Relaxed structures: Pm-3n Nb3Au(110) on Fm-3m Cu(110)

1 cell of Nb3Au(110) on 4 of Cu(110), with [001] along [1-10]; the film is strained by −3.0% and −3.0% in the plane and +3.8% along its normal. The learned potential PET-MAD placed the film on the substrate, for up to three pairs of terminations. DFT then relaxed up to 6 Å on each side of the interface, with the rest of the substrate held and the rest of the film rigid, and the same atoms of each slab alone.

The interface (8 Au, 40 Cu and 24 Nb atoms), relaxed in r2SCAN+rVV10:
72
Lattice="5.0479 0 0 0 7.1388 0 0 0 40.32" pbc="T T F"
Cu 1.266 1.783 6.969
Cu 3.789 1.783 6.969
Cu 1.266 5.352 6.969
Cu 3.789 5.352 6.969
Cu 0.004 3.568 8.104
Cu 2.528 3.568 8.104
Cu 0.004 7.137 8.104
Cu 2.528 7.137 8.104
Cu 1.267 1.785 9.402
Cu 3.791 1.785 9.402
Cu 1.267 5.354 9.402
Cu 3.791 5.354 9.402
Cu 0.001 0 10.637
Cu 2.525 0 10.637
Cu 0.001 3.569 10.637
Cu 2.525 3.569 10.637
Cu 1.262 1.785 11.875
Cu 3.786 1.785 11.875
Cu 1.262 5.354 11.875
Cu 3.786 5.354 11.875
Cu 2.524 -0.001 13.117
Cu 0 3.569 13.117
Cu 2.523 3.571 13.153
Cu 5.047 7.137 13.153
Cu 1.262 1.783 14.411
Cu 3.786 1.785 14.411
Cu 1.261 5.355 14.418
Cu 3.785 5.353 14.418
Cu 2.525 0.009 15.6
Cu 0.002 3.559 15.6
Cu 5.046 0.015 15.709
Cu 2.522 3.553 15.708
Cu 1.26 1.776 16.94
Cu 3.784 1.793 16.94
Cu 3.796 5.35 16.896
Cu 1.272 5.355 16.895
Cu 0.017 3.599 18.024
Cu 2.541 7.105 18.023
Cu 2.54 4.048 18.608
Cu 0.017 6.65 18.611
Nb 1.286 1.78 19.635
Nb 3.81 1.781 19.636
Nb 0.024 4.495 20.387
Nb 2.548 6.204 20.385
Au 2.549 3.575 21.391
Au 0.023 7.124 21.391
Nb 2.543 0.848 22.371
Nb 0.026 2.71 22.371
Nb 1.279 5.343 23.289
Nb 3.803 5.356 23.275
Nb 0.01 0.86 24.201
Nb 2.538 2.701 24.202
Au 0.011 3.561 25.18
Au 2.532 7.137 25.183
Nb 2.534 4.436 26.183
Nb 0.008 6.262 26.175
Nb 1.27 1.778 27.093
Nb 3.795 1.784 27.096
Nb 0.01 4.424 28.004
Nb 2.534 6.275 28.011
Au 2.535 3.57 28.979
Au 0.01 7.127 28.976
Nb 2.533 0.895 30.004
Nb 0.01 2.665 30
Nb 1.272 5.346 30.889
Nb 3.796 5.354 30.892
Nb 0.008 0.825 31.78
Nb 2.532 2.729 31.785
Au 2.53 0.071 32.802
Au 0.007 3.488 32.798
Nb 2.532 4.518 33.497
Nb 0.009 6.176 33.501

The strained slab of Pm-3n Nb3Au(110) alone (8 Au and 24 Nb atoms), relaxed in r2SCAN+rVV10:
32
Lattice="5.0479 0 0 0 7.1388 0 0 0 26.88" pbc="T T F"
Nb 3.802 1.778 6.544
Nb 1.278 1.778 6.559
Nb 0.021 4.385 7.241
Nb 2.536 6.307 7.243
Au 2.546 3.667 8.063
Au 0.011 7.027 8.063
Nb 2.538 0.871 9.153
Nb 0.018 2.684 9.154
Nb 1.278 5.347 10.084
Nb 3.802 5.347 10.093
Nb 0.015 0.801 10.95
Nb 2.541 2.755 10.949
Au 0.017 3.558 11.981
Au 2.539 7.134 11.985
Nb 2.541 4.433 12.984
Nb 0.015 6.26 12.977
Nb 1.277 1.775 13.894
Nb 3.802 1.781 13.897
Nb 0.017 4.421 14.805
Nb 2.54 6.272 14.812
Au 2.541 3.567 15.78
Au 0.017 7.124 15.777
Nb 2.539 0.893 16.805
Nb 0.017 2.662 16.801
Nb 1.279 5.343 17.691
Nb 3.803 5.352 17.694
Nb 0.015 0.822 18.582
Nb 2.538 2.727 18.587
Au 2.536 0.069 19.604
Au 0.014 3.485 19.599
Nb 2.538 4.515 20.299
Nb 0.015 6.173 20.302

The interface (8 Au, 40 Cu and 24 Nb atoms), relaxed in r2SCAN+rVV10:
72
Lattice="5.0479 0 0 0 7.1388 0 0 0 40.32" pbc="T T F"
Cu 1.266 1.783 6.576
Cu 3.789 1.783 6.576
Cu 1.266 5.352 6.576
Cu 3.789 5.352 6.576
Cu 0.004 3.568 7.711
Cu 2.528 3.568 7.711
Cu 0.004 7.137 7.711
Cu 2.528 7.137 7.711
Cu 1.267 1.785 9.009
Cu 3.791 1.785 9.009
Cu 1.267 5.354 9.009
Cu 3.791 5.354 9.009
Cu 0.001 0 10.244
Cu 2.525 0 10.244
Cu 0.001 3.569 10.244
Cu 2.525 3.569 10.244
Cu 1.262 1.785 11.482
Cu 3.786 1.785 11.482
Cu 1.262 5.354 11.482
Cu 3.786 5.354 11.482
Cu 2.521 3.569 12.742
Cu 5.039 3.568 12.739
Cu 2.515 0 12.752
Cu 5.039 0.003 12.757
Cu 1.248 1.777 14.013
Cu 1.243 5.362 14.023
Cu 3.771 5.367 14.027
Cu 3.767 1.776 14.055
Cu 5.008 3.552 15.234
Cu 2.516 0.002 15.29
Cu 5.03 0.019 15.308
Cu 2.504 3.565 15.25
Cu 1.237 1.745 16.477
Cu 1.228 5.394 16.525
Cu 3.808 5.421 16.533
Cu 3.753 1.697 16.696
Cu 0.039 3.623 17.642
Cu 2.64 3.714 17.666
Cu 2.438 6.92 17.898
Cu 4.912 7.036 18.131
Au 1.459 1.883 19
Nb 1.318 4.813 19.686
Nb 3.961 2.667 19.818
Nb 2.926 7.028 20.543
Nb 0.322 0.155 20.869
Nb 1.503 2.848 21.647
Nb 4.025 4.548 21.636
Au 3.976 1.864 22.597
Au 1.543 5.476 22.598
Nb 1.518 1.036 23.547
Nb 4.047 6.285 23.558
Nb 0.257 3.639 24.438
Nb 2.785 3.703 24.547
Nb 4.061 1.032 25.41
Nb 1.538 6.32 25.403
Au 1.538 1.887 26.398
Au 4.06 5.464 26.402
Nb 4.062 2.763 27.401
Nb 1.536 4.589 27.394
Nb 0.275 0.111 28.314
Nb 2.798 0.105 28.311
Nb 4.058 4.619 29.248
Nb 1.538 2.742 29.271
Au 4.063 1.871 30.165
Au 1.536 5.516 30.17
Nb 4.059 6.422 31.219
Nb 1.539 1.011 31.356
Nb 0.269 3.692 31.999
Nb 2.799 3.681 31.999
Nb 4.073 1.156 32.984
Nb 1.547 6.248 33.015
Au 4.068 5.509 33.875

The strained slab of Pm-3n Nb3Au(110) alone (8 Au and 24 Nb atoms), relaxed in r2SCAN+rVV10:
32
Lattice="5.0479 0 0 0 7.1388 0 0 0 28" pbc="T T F"
Au 1.451 1.93 6.516
Nb 3.976 2.633 7.416
Nb 1.452 4.699 7.43
Nb 0.203 0.086 8.353
Nb 2.699 0.088 8.355
Nb 3.974 4.551 9.059
Nb 1.45 2.808 9.259
Au 3.975 1.899 10.225
Au 1.45 5.428 10.202
Nb 1.45 1 11.142
Nb 3.973 6.304 11.098
Nb 0.192 3.67 12.1
Nb 2.712 3.672 12.099
Nb 3.973 1.019 12.999
Nb 1.45 6.307 12.992
Au 1.45 1.874 13.988
Au 3.972 5.451 13.991
Nb 3.974 2.75 14.991
Nb 1.448 4.576 14.983
Nb 0.187 0.098 15.903
Nb 2.71 0.092 15.901
Nb 3.97 4.606 16.838
Nb 1.45 2.729 16.86
Au 3.975 1.858 17.755
Au 1.448 5.503 17.759
Nb 3.972 6.409 18.808
Nb 1.451 0.998 18.946
Nb 0.181 3.679 19.588
Nb 2.711 3.668 19.589
Nb 3.985 1.143 20.574
Nb 1.459 6.235 20.604
Au 3.98 5.497 21.465

The interface (8 Au, 40 Cu and 24 Nb atoms), relaxed in r2SCAN+rVV10:
72
Lattice="5.0479 0 0 0 7.1388 0 0 0 40.32" pbc="T T F"
Cu 1.266 1.783 6.895
Cu 3.789 1.783 6.895
Cu 1.266 5.352 6.895
Cu 3.789 5.352 6.895
Cu 0.004 3.568 8.03
Cu 2.528 3.568 8.03
Cu 0.004 7.137 8.03
Cu 2.528 7.137 8.03
Cu 1.267 1.785 9.328
Cu 3.791 1.785 9.328
Cu 1.267 5.354 9.328
Cu 3.791 5.354 9.328
Cu 0.001 0 10.563
Cu 2.525 0 10.563
Cu 0.001 3.569 10.563
Cu 2.525 3.569 10.563
Cu 1.262 1.785 11.801
Cu 3.786 1.785 11.801
Cu 1.262 5.354 11.801
Cu 3.786 5.354 11.801
Cu 0.003 0.001 13.062
Cu 2.518 0 13.061
Cu 0.001 3.567 13.079
Cu 2.52 3.567 13.08
Cu 3.783 1.807 14.316
Cu 3.784 5.322 14.342
Cu 1.259 1.786 14.378
Cu 1.259 5.338 14.351
Cu 2.532 7.128 15.519
Cu 5.035 7.13 15.522
Cu 0.021 3.561 15.637
Cu 2.492 3.562 15.637
Cu 3.779 1.884 16.76
Cu 1.254 5.332 16.883
Cu 3.778 5.266 16.874
Cu 1.253 2.571 17.71
Cu 2.558 0.128 17.876
Cu 4.988 0.125 17.879
Cu 2.52 5.072 19.028
Cu 5.034 5.07 19.028
Nb 3.776 2.487 19.308
Nb 1.252 0.821 19.871
Au 1.254 3.399 20.502
Au 3.776 6.955 20.509
Nb 3.777 4.185 21.439
Nb 1.252 6.009 21.533
Nb 2.512 1.609 22.408
Nb 5.042 1.608 22.408
Nb 1.253 4.24 23.332
Nb 3.776 6.052 23.308
Au 3.777 3.362 24.318
Au 1.253 6.949 24.298
Nb 3.777 0.664 25.296
Nb 1.251 2.49 25.289
Nb 2.513 5.145 26.206
Nb 5.038 5.151 26.209
Nb 1.253 0.652 27.117
Nb 3.776 2.503 27.124
Au 1.254 3.358 28.113
Au 3.775 6.935 28.116
Nb 3.777 4.228 29.142
Nb 1.252 6.069 29.142
Nb 2.517 1.577 29.988
Nb 5.041 1.577 29.988
Nb 1.258 4.216 30.968
Nb 3.778 6.078 30.97
Au 3.781 3.275 31.933
Au 1.255 7.012 31.934
Nb 3.777 0.654 32.864
Nb 1.26 2.497 32.854
Nb 2.523 5.147 33.524
Nb 5.038 5.145 33.516

The strained slab of Pm-3n Nb3Au(110) alone (8 Au and 24 Nb atoms), relaxed in r2SCAN+rVV10:
32
Lattice="5.0479 0 0 0 7.1388 0 0 0 26.88" pbc="T T F"
Nb 1.24 0.743 6.544
Nb 3.783 2.438 6.542
Au 1.258 3.428 7.245
Au 3.764 6.891 7.246
Nb 3.777 4.262 8.286
Nb 1.244 6.055 8.285
Nb 2.51 1.59 9.166
Nb 5.035 1.591 9.155
Nb 1.25 4.249 10.105
Nb 3.771 6.07 10.104
Au 3.774 3.362 11.085
Au 1.247 6.956 11.082
Nb 3.773 0.676 12.074
Nb 1.246 2.502 12.067
Nb 2.509 5.156 12.984
Nb 5.034 5.162 12.987
Nb 1.249 0.663 13.895
Nb 3.772 2.514 13.902
Au 1.249 3.37 14.891
Au 3.771 6.946 14.894
Nb 3.773 4.239 15.92
Nb 1.247 6.08 15.919
Nb 2.513 1.589 16.766
Nb 5.037 1.589 16.766
Nb 1.254 4.228 17.746
Nb 3.774 6.09 17.748
Au 3.777 3.287 18.711
Au 1.25 7.024 18.712
Nb 3.773 0.665 19.642
Nb 1.256 2.508 19.632
Nb 2.519 5.158 20.302
Nb 5.034 5.157 20.294
